Relaxed point defects in SrTiO3 (Pm-3m)

Each is one defect in a periodic cell, named by the atoms that it adds and removes. Nearby atoms may have rearranged, and its site needn't be the most stable one. Unless it was free, the lattice is the bulk crystal's, which may come from another functional.

One interstitial Mg atom (MgO36Sr12Ti12, charge +2), loosely relaxed in r2SCAN:
61
Lattice="3.907 7.814 3.907 3.907 3.907 -7.814 -3.907 7.814 -3.907" pbc="T T T"
O -0.054 9.922 -9.832
Ti 1.936 9.725 -9.692
Ti 1.947 13.723 -9.692
Sr -0.023 7.807 -7.761
Sr 3.877 7.771 -7.78
O -1.906 9.736 -7.784
O 1.841 9.814 -7.803
Sr -0.029 11.743 -7.826
Sr 3.89 11.741 -7.815
O 1.941 13.651 -7.803
Sr 3.885 15.671 -7.781
O 3.867 9.876 -5.963
O 3.877 5.711 -5.859
Ti 5.799 9.744 -5.882
Ti -1.986 9.826 -5.889
Ti 1.944 9.808 -5.863
Ti 5.803 13.702 -5.874
O 2.011 15.643 -5.883
Ti 1.938 5.863 -5.84
O -0.04 6.022 -5.827
O 2.065 7.818 -5.844
O 5.702 7.806 -5.822
O -0.014 9.63 -5.761
O 1.822 11.731 -5.801
O 3.849 13.603 -5.815
Ti 1.926 13.68 -5.834
O 5.695 15.659 -5.824
Sr -0.021 3.96 -3.895
O -1.945 5.906 -3.879
O 1.946 5.873 -3.877
Mg -1.991 7.828 -3.876
Sr 0.506 7.85 -3.889
Sr 3.951 7.83 -3.856
O -2.02 9.748 -3.892
O 2.045 9.761 -3.874
O 5.688 9.796 -3.899
Sr -0.031 11.695 -3.89
Sr 3.803 11.721 -3.908
Sr 7.243 11.696 -3.893
O 1.891 13.727 -3.874
O 5.801 13.678 -3.899
O -0.054 2.091 -1.983
O 2.055 3.895 -1.951
O 3.893 5.959 -1.953
O -1.814 7.824 -1.982
O -0.012 9.888 -1.99
Ti 1.922 13.645 -1.975
O -0.013 5.74 -1.883
Ti 1.959 5.847 -1.894
O 1.872 7.818 -1.867
Ti 5.822 9.741 -1.903
Ti 1.963 9.798 -1.885
O 5.677 11.734 -1.929
O 2.034 11.75 -1.949
O -0.065 13.583 -1.866
O 1.749 15.639 -1.868
O 3.875 9.68 -1.81
O 1.992 5.804 0.016
O 1.845 9.847 0.025
Sr 3.872 7.813 0.055
O 1.962 7.831 1.906
